Relaxed structures from a DFT study of the etch step *Ga + *OH + HF(g) → *Ga-F + H2O(g) (HF turning OH into H2O) on GaAs(110), with one OH on each top Ga and one H on each top As

They can include metastable forms and reference structures, such as a clean host or a free molecule. Learned potentials proposed many of the starting structures, and made any amorphous part.

A slab (As30FGa30H25O12), relaxed in r2SCAN+rVV10 with the first 42 atoms held:
98
Lattice="11.9803 0 0 0 11.2952 0 0 0 25" pbc="T T F"
H 0.693 4.458 6.005
H 4.683 4.457 6.003
H 8.671 4.458 6
H 0.688 10.106 6.002
H 4.677 10.106 6
H 8.676 10.107 6.001
O 3.862 4.509 6.504
O 7.853 4.507 6.505
O 11.853 4.505 6.507
O 3.858 10.156 6.505
O 7.857 10.155 6.505
O 11.848 10.156 6.504
H 2.028 2.266 6.864
H 6.022 2.264 6.863
H 10.014 2.266 6.864
H 2.027 7.912 6.863
H 6.022 7.912 6.863
H 10.016 7.911 6.863
Ga 0.007 5.607 7.942
Ga 4 5.609 7.94
Ga 7.993 5.608 7.941
Ga 0.006 11.257 7.94
Ga 3.999 11.257 7.94
Ga 7.994 11.256 7.94
As 2.003 1.36 8.065
As 5.997 1.359 8.065
As 9.991 1.36 8.066
As 2.004 7.007 8.065
As 5.997 7.007 8.065
As 9.991 7.006 8.065
Ga 1.995 2.848 10.015
Ga 5.989 2.847 10.014
Ga 9.982 2.848 10.015
As 0 4.254 9.992
As 3.993 4.253 9.988
As 7.986 4.253 9.988
Ga 1.995 8.495 10.015
Ga 5.989 8.495 10.014
Ga 9.983 8.493 10.014
As -0.001 9.901 9.988
As 3.993 9.901 9.988
As 7.987 9.9 9.988
Ga 3.995 0.002 11.991
Ga 11.976 0 11.995
As 1.995 1.415 11.985
As 5.991 1.413 11.997
As 9.981 1.413 11.995
Ga 7.985 5.637 12.002
Ga 4.006 5.657 11.986
Ga 11.969 5.663 11.985
As 1.998 7.062 11.993
As 5.998 7.069 11.997
As 9.974 7.069 11.995
Ga 7.984 11.291 11.995
Ga 1.997 2.91 13.911
Ga 5.994 2.815 13.998
Ga 9.996 2.825 13.987
As 7.99 4.227 14.004
As 4.017 4.26 13.984
As 11.964 4.273 13.985
Ga 1.985 8.49 13.974
Ga 5.996 8.485 13.99
Ga 9.969 8.496 13.979
As 3.99 9.889 13.991
As 7.981 9.907 14.008
As 11.975 9.901 14.008
As 1.987 1.459 15.851
As 2.004 6.997 15.916
As 6 6.993 15.937
As 9.979 7.003 15.925
Ga 3.927 0.025 15.973
As 5.997 1.315 15.965
As 9.999 1.339 15.95
Ga 0.001 5.611 16.046
Ga 4.004 5.597 16.04
Ga 7.993 5.587 16.045
Ga 0.057 11.289 16.037
Ga 8.013 11.214 16.097
H 2.043 2.331 17.075
H 10.024 2.258 17.141
H 1.992 7.9 17.119
H 9.932 7.914 17.124
H 5.971 2.235 17.156
H 5.999 7.886 17.152
O 3.847 4.458 17.444
O 7.88 4.456 17.458
O 11.848 4.501 17.474
O 8.233 10.098 17.488
O 3.711 10.246 17.459
O 0.502 10.264 17.479
H 2.8 10.214 17.785
H 0.691 4.441 17.97
H 4.61 4.486 18.03
H 8.667 4.474 18.012
H 7.403 9.916 17.957
H 11.736 10.015 18.033
H 4.842 9.812 18.21
F 5.707 9.52 18.609

A slab (As30FGa30H25O12), relaxed in r2SCAN+rVV10 with the first 42 atoms held:
98
Lattice="11.9803 0 0 0 11.2952 0 0 0 25" pbc="T T F"
H 0.693 4.458 6.005
H 4.683 4.457 6.003
H 8.671 4.458 6
H 0.688 10.106 6.002
H 4.677 10.106 6
H 8.676 10.107 6.001
O 3.862 4.509 6.504
O 7.853 4.507 6.505
O 11.853 4.505 6.507
O 3.858 10.156 6.505
O 7.857 10.155 6.505
O 11.848 10.156 6.504
H 2.028 2.266 6.864
H 6.022 2.264 6.863
H 10.014 2.266 6.864
H 2.027 7.912 6.863
H 6.022 7.912 6.863
H 10.016 7.911 6.863
Ga 0.007 5.607 7.942
Ga 4 5.609 7.94
Ga 7.993 5.608 7.941
Ga 0.006 11.257 7.94
Ga 3.999 11.257 7.94
Ga 7.994 11.256 7.94
As 2.003 1.36 8.065
As 5.997 1.359 8.065
As 9.991 1.36 8.066
As 2.004 7.007 8.065
As 5.997 7.007 8.065
As 9.991 7.006 8.065
Ga 1.995 2.848 10.015
Ga 5.989 2.847 10.014
Ga 9.982 2.848 10.015
As 0 4.254 9.992
As 3.993 4.253 9.988
As 7.986 4.253 9.988
Ga 1.995 8.495 10.015
Ga 5.989 8.495 10.014
Ga 9.983 8.493 10.014
As -0.001 9.901 9.988
As 3.993 9.901 9.988
As 7.987 9.9 9.988
Ga 0.001 0 11.991
Ga 3.992 0.002 11.99
Ga 7.988 0 11.995
As 1.996 1.414 11.999
As 5.991 1.417 11.986
As 9.984 1.414 11.996
Ga 0 5.638 12.005
Ga 3.98 5.656 11.987
Ga 7.996 5.661 11.983
As 1.989 7.069 11.997
As 5.988 7.061 11.993
As 9.991 7.068 11.995
Ga 5.99 2.908 13.916
Ga 1.995 2.814 14.003
Ga 9.974 2.826 13.989
As 11.978 4.228 14.008
As 3.971 4.259 13.986
As 8.004 4.272 13.984
Ga 1.985 8.488 13.988
Ga 5.996 8.485 13.978
Ga 9.989 8.5 13.975
As 0.001 9.907 13.998
As 3.996 9.888 13.99
As 7.986 9.902 14.008
As 9.985 1.335 15.949
As 6.012 1.456 15.857
As 2.001 6.996 15.937
As 5.998 6.991 15.924
As 10 7.012 15.92
Ga 4.072 0.019 15.972
As 2.002 1.31 15.968
Ga 0.006 5.594 16.044
Ga 3.998 5.595 16.043
Ga 8.006 5.609 16.044
Ga 7.944 11.288 16.039
Ga 11.967 11.204 16.088
H 5.995 2.333 17.077
H 9.999 2.251 17.143
H 6.014 7.895 17.126
H 10.047 7.921 17.12
H 2.058 2.228 17.159
H 1.998 7.883 17.154
O 3.879 4.444 17.441
O 4.293 10.222 17.446
O 7.901 4.493 17.469
O 11.822 4.468 17.458
O 11.759 10.063 17.461
O 7.512 10.258 17.48
H 5.2 10.212 17.783
H 0.606 4.489 18.042
H 4.635 4.499 18.034
H 8.727 4.456 17.963
H 0.6 9.931 17.961
H 8.264 10.027 18.035
H 3.15 9.871 18.239
F 2.284 9.642 18.668

A slab (As30FGa30H25O12), relaxed in r2SCAN+rVV10 with the first 42 atoms held:
98
Lattice="11.9803 0 0 0 11.2952 0 0 0 25" pbc="T T F"
H 0.693 4.458 6.005
H 4.683 4.457 6.003
H 8.671 4.458 6
H 0.688 10.106 6.002
H 4.677 10.106 6
H 8.676 10.107 6.001
O 3.862 4.509 6.504
O 7.853 4.507 6.505
O 11.853 4.505 6.507
O 3.858 10.156 6.505
O 7.857 10.155 6.505
O 11.848 10.156 6.504
H 2.028 2.266 6.864
H 6.022 2.264 6.863
H 10.014 2.266 6.864
H 2.027 7.912 6.863
H 6.022 7.912 6.863
H 10.016 7.911 6.863
Ga 0.007 5.607 7.942
Ga 4 5.609 7.94
Ga 7.993 5.608 7.941
Ga 0.006 11.257 7.94
Ga 3.999 11.257 7.94
Ga 7.994 11.256 7.94
As 2.003 1.36 8.065
As 5.997 1.359 8.065
As 9.991 1.36 8.066
As 2.004 7.007 8.065
As 5.997 7.007 8.065
As 9.991 7.006 8.065
Ga 1.995 2.848 10.015
Ga 5.989 2.847 10.014
Ga 9.982 2.848 10.015
As 0 4.254 9.992
As 3.993 4.253 9.988
As 7.986 4.253 9.988
Ga 1.995 8.495 10.015
Ga 5.989 8.495 10.014
Ga 9.983 8.493 10.014
As -0.001 9.901 9.988
As 3.993 9.901 9.988
As 7.987 9.9 9.988
Ga 0.003 0.012 11.983
Ga 7.979 0.002 11.993
As 2.005 1.413 12
As 5.984 1.419 11.987
As 9.979 1.409 11.991
Ga 0.003 5.637 12.005
Ga 3.981 5.655 11.992
Ga 7.995 5.662 11.98
As 1.991 7.068 11.992
As 5.988 7.063 11.996
As 9.992 7.068 11.989
Ga 3.995 11.283 12.006
Ga 5.985 2.92 13.91
Ga 2.013 2.814 14.004
Ga 9.972 2.821 13.98
As 0 4.21 13.999
As 3.97 4.278 14.007
As 8.007 4.268 13.973
Ga 1.984 8.481 13.982
Ga 6.001 8.463 14
Ga 9.979 8.519 13.952
As 0.003 9.904 13.975
As 4 9.877 14.02
As 7.975 9.909 14.006
As 9.992 1.333 15.948
As 6.002 1.487 15.855
As 1.966 6.997 15.923
As 6.011 6.961 15.948
As 9.991 7.031 15.879
Ga 7.927 0.025 16.022
As 2.03 1.302 15.973
Ga 8.029 5.59 16.041
Ga 11.96 5.597 16.013
Ga 0.009 11.208 16.034
Ga 4.1 11.284 16.031
Ga 3.976 5.618 16.075
H 10.008 2.256 17.136
H 5.994 2.371 17.071
H 1.899 7.9 17.118
H 6.047 7.867 17.144
H 10.053 7.92 17.093
H 2.045 2.231 17.158
O 3.865 4.396 17.412
O 11.718 4.505 17.448
O 11.903 9.968 17.361
O 8.128 4.469 17.457
O 4.471 10.267 17.522
O 7.439 10.332 17.48
H 5.43 10.3 17.695
H 9.015 4.477 17.836
H 8.15 9.877 17.939
H 0.493 4.501 18.044
H 4.047 8.959 18.068
H 0.275 10.271 18.202
H 4.149 4.762 18.256
F 3.841 8.067 18.429

A slab (As30FGa30H23O11), relaxed in r2SCAN+rVV10 with the first 42 atoms held:
95
Lattice="11.9803 0 0 0 11.2952 0 0 0 25" pbc="T T F"
H 0.693 4.458 6.005
H 4.683 4.457 6.003
H 8.671 4.458 6
H 0.688 10.106 6.002
H 4.677 10.106 6
H 8.676 10.107 6.001
O 3.862 4.509 6.504
O 7.853 4.507 6.505
O 11.853 4.505 6.507
O 3.858 10.156 6.505
O 7.857 10.155 6.505
O 11.848 10.156 6.504
H 2.028 2.266 6.864
H 6.022 2.264 6.863
H 10.014 2.266 6.864
H 2.027 7.912 6.863
H 6.022 7.912 6.863
H 10.016 7.911 6.863
Ga 0.007 5.607 7.942
Ga 4 5.609 7.94
Ga 7.993 5.608 7.941
Ga 0.006 11.257 7.94
Ga 3.999 11.257 7.94
Ga 7.994 11.256 7.94
As 2.003 1.36 8.065
As 5.997 1.359 8.065
As 9.991 1.36 8.066
As 2.004 7.007 8.065
As 5.997 7.007 8.065
As 9.991 7.006 8.065
Ga 1.995 2.848 10.015
Ga 5.989 2.847 10.014
Ga 9.982 2.848 10.015
As 0 4.254 9.992
As 3.993 4.253 9.988
As 7.986 4.253 9.988
Ga 1.995 8.495 10.015
Ga 5.989 8.495 10.014
Ga 9.983 8.493 10.014
As -0.001 9.901 9.988
As 3.993 9.901 9.988
As 7.987 9.9 9.988
Ga -0.001 0.002 11.993
Ga 3.995 0.008 11.985
Ga 7.984 0.001 11.991
As 1.996 1.417 11.997
As 5.993 1.417 12
As 9.983 1.419 11.989
Ga 3.998 5.635 12.003
Ga 7.979 5.649 11.991
Ga 0.001 5.657 11.988
As 2.002 7.06 11.992
As 5.987 7.065 11.994
As 9.98 7.064 11.994
Ga 9.984 2.882 13.944
Ga 1.991 2.848 13.979
Ga 5.998 2.816 14.007
As 4.003 4.236 14.014
As 0.006 4.268 13.991
As 7.974 4.259 13.997
Ga 1.989 8.49 13.971
Ga 6 8.49 13.974
Ga 9.977 8.49 13.977
As 3.995 9.882 13.97
As 7.989 9.906 14
As 11.977 9.901 14.001
As 1.986 1.355 15.936
As 9.991 1.42 15.885
As 2.006 7.007 15.92
As 5.996 7.02 15.932
As 9.987 7.005 15.931
As 6.016 1.306 15.966
Ga 0.004 5.612 16.047
Ga 3.982 11.257 15.979
Ga 11.944 11.275 16.037
Ga 4.005 5.61 16.052
Ga 7.987 5.611 16.05
Ga 8.057 11.242 16.066
H 2.041 2.262 17.134
H 10.029 2.313 17.095
H 2.031 7.92 17.116
H 6.003 7.935 17.128
H 9.999 7.914 17.129
H 5.991 2.222 17.16
F 3.84 10.124 17.348
O 3.863 4.505 17.482
O 7.827 4.484 17.462
O 11.875 4.493 17.47
O 8.21 10.122 17.474
O 11.647 10.196 17.471
H 9.109 10.145 17.824
H 0.712 4.471 17.979
H 4.672 4.471 18.002
H 8.615 4.465 18.015
H 0.429 10.102 18.05

A slab (As30FGa30H23O11), relaxed in r2SCAN+rVV10 with the first 42 atoms held:
95
Lattice="11.9803 0 0 0 11.2952 0 0 0 25" pbc="T T F"
H 0.69 4.46 6
H 4.68 4.46 6
H 8.67 4.46 6
H 0.69 10.11 6
H 4.68 10.11 6
H 8.68 10.11 6
O 3.86 4.51 6.5
O 7.85 4.51 6.51
O 11.85 4.51 6.51
O 3.86 10.16 6.5
O 7.86 10.15 6.5
O 11.85 10.16 6.5
H 2.03 2.27 6.86
H 6.02 2.26 6.86
H 10.01 2.27 6.86
H 2.03 7.91 6.86
H 6.02 7.91 6.86
H 10.02 7.91 6.86
Ga 0.01 5.61 7.94
Ga 4 5.61 7.94
Ga 7.99 5.61 7.94
Ga 0.01 11.26 7.94
Ga 4 11.26 7.94
Ga 7.99 11.26 7.94
As 2 1.36 8.07
As 6 1.36 8.06
As 9.99 1.36 8.07
As 2 7.01 8.07
As 6 7.01 8.06
As 9.99 7.01 8.06
Ga 2 2.85 10.02
Ga 5.99 2.85 10.01
Ga 9.98 2.85 10.02
As 0 4.25 9.99
As 3.99 4.25 9.99
As 7.99 4.25 9.99
Ga 2 8.49 10.01
Ga 5.99 8.49 10.01
Ga 9.98 8.49 10.01
As 0 9.9 9.99
As 3.99 9.9 9.99
As 7.99 9.9 9.99
Ga 0 0.002 11.993
Ga 3.995 0.007 11.987
Ga 7.984 0.002 11.991
As 1.997 1.417 11.998
As 5.993 1.418 11.996
As 9.984 1.419 11.992
Ga 3.997 5.636 12.004
Ga 7.981 5.645 11.994
Ga 0 5.654 11.986
As 2.001 7.057 11.99
As 5.988 7.061 11.991
As 9.981 7.062 11.991
Ga 5.997 2.816 14.004
Ga 1.992 2.852 13.977
Ga 9.984 2.874 13.953
As 4.004 4.238 14.013
As 0.004 4.266 13.992
As 7.976 4.256 14.002
Ga 1.988 8.487 13.97
Ga 6 8.487 13.971
Ga 9.979 8.491 13.973
As 3.995 9.879 13.97
As 7.988 9.904 13.996
As 11.979 9.901 14.001
As 1.988 1.361 15.931
As 9.993 1.406 15.895
As 2.006 7.005 15.92
As 5.998 7.021 15.932
As 9.988 7.009 15.928
As 6.014 1.306 15.962
Ga 0.002 5.612 16.046
Ga 3.98 11.258 15.977
Ga 11.955 11.27 16.042
Ga 4.007 5.611 16.053
Ga 7.99 5.613 16.052
Ga 8.051 11.235 16.062
H 2.046 2.264 17.132
H 10.024 2.301 17.104
H 2.029 7.92 17.115
H 6.005 7.939 17.125
H 10.002 7.919 17.124
H 5.991 2.221 17.156
F 3.825 10.13 17.35
O 3.87 4.504 17.483
O 7.837 4.493 17.47
O 11.863 4.492 17.468
O 8.168 10.1 17.462
O 11.705 10.191 17.481
H 9.04 10.148 17.87
H 0.693 4.472 17.987
H 4.679 4.475 18.004
H 8.633 4.468 18.01
H 0.508 10.104 18.032

A slab (As30FGa30H23O11), relaxed in r2SCAN+rVV10 with the first 42 atoms held:
95
Lattice="11.9803 0 0 0 11.2952 0 0 0 25" pbc="T T F"
H 0.693 4.458 6.005
H 4.683 4.457 6.003
H 8.671 4.458 6
H 0.688 10.106 6.002
H 4.677 10.106 6
H 8.676 10.107 6.001
O 3.862 4.509 6.504
O 7.853 4.507 6.505
O 11.853 4.505 6.507
O 3.858 10.156 6.505
O 7.857 10.155 6.505
O 11.848 10.156 6.504
H 2.028 2.266 6.864
H 6.022 2.264 6.863
H 10.014 2.266 6.864
H 2.027 7.912 6.863
H 6.022 7.912 6.863
H 10.016 7.911 6.863
Ga 0.007 5.607 7.942
Ga 4 5.609 7.94
Ga 7.993 5.608 7.941
Ga 0.006 11.257 7.94
Ga 3.999 11.257 7.94
Ga 7.994 11.256 7.94
As 2.003 1.36 8.065
As 5.997 1.359 8.065
As 9.991 1.36 8.066
As 2.004 7.007 8.065
As 5.997 7.007 8.065
As 9.991 7.006 8.065
Ga 1.995 2.848 10.015
Ga 5.989 2.847 10.014
Ga 9.982 2.848 10.015
As 0 4.254 9.992
As 3.993 4.253 9.988
As 7.986 4.253 9.988
Ga 1.995 8.495 10.015
Ga 5.989 8.495 10.014
Ga 9.983 8.493 10.014
As -0.001 9.901 9.988
As 3.993 9.901 9.988
As 7.987 9.9 9.988
Ga 3.994 0.007 11.987
Ga 7.985 0.005 11.987
Ga 11.977 0.002 11.995
As 1.995 1.418 11.994
As 5.991 1.42 11.999
As 9.982 1.419 11.996
Ga 3.997 5.647 11.993
Ga 7.985 5.643 11.998
Ga 11.976 5.655 11.99
As 1.997 7.061 11.993
As 5.992 7.061 11.991
As 9.98 7.064 11.994
Ga 5.993 2.829 13.999
Ga 1.994 2.872 13.957
Ga 9.982 2.851 13.976
As 4.004 4.252 13.999
As 7.982 4.254 14.011
As 11.974 4.265 13.994
Ga 1.984 8.49 13.972
Ga 5.994 8.483 13.974
Ga 9.982 8.492 13.976
As 3.993 9.883 13.975
As 7.985 9.895 13.98
As 11.977 9.906 14.004
As 6.013 1.319 15.95
As 1.996 1.396 15.907
As 9.996 1.361 15.923
As 2.007 7.005 15.922
As 5.999 7.017 15.936
As 9.994 7.019 15.932
Ga 0.004 5.614 16.047
Ga 4.008 5.609 16.044
Ga 8.029 11.214 16.035
Ga 3.973 11.278 15.975
Ga 8 5.619 16.057
Ga 0.019 11.267 16.055
H 5.999 2.228 17.149
H 2.056 2.29 17.115
H 10 2.266 17.124
H 2.026 7.916 17.119
H 6.001 7.94 17.124
H 10.002 7.94 17.12
O 8.054 9.979 17.358
F 3.775 10.175 17.364
O 3.875 4.48 17.458
O 7.871 4.496 17.476
O 11.858 4.488 17.465
O 11.935 10.177 17.501
H 0.679 4.476 17.998
H 4.656 4.499 18.021
H 8.673 4.487 18.009
H 0.789 10.161 17.981
H 8.611 10.231 18.101
